Relaxed structures from a DFT study of a free-standing 0.76 nm thick (10-10) film of WC (P-6m2); 6 atomic layers, unlike faces with the top one C-terminated

They can include metastable forms, forms that only their symmetry keeps from distorting, and reference structures, such as a clean host or a free molecule. Many lattices were held, and may come from another functional.

A film (3 C and 3 W atoms), relaxed in PBEsol:
6
Lattice="2.8405 0 0 0 2.9164 0 0 0 20.9" pbc="T T F"
W 0 0 7.616
C 1.42 1.458 8.377
W 0 1.458 10.058
C 1.42 0 10.887
W 0 0 12.584
C 1.42 1.458 13.178

A film (3 C and 3 W atoms, net moment 0.5 μB), relaxed in r2SCAN:
6
Lattice="2.8405 0 0 0 2.9164 0 0 0 20.9" pbc="T T F"
W 0 0 7.589
C 1.42 1.458 8.36
W 0 1.458 10.053
C 1.42 0 10.891
W 0 0 12.595
C 1.42 1.458 13.213
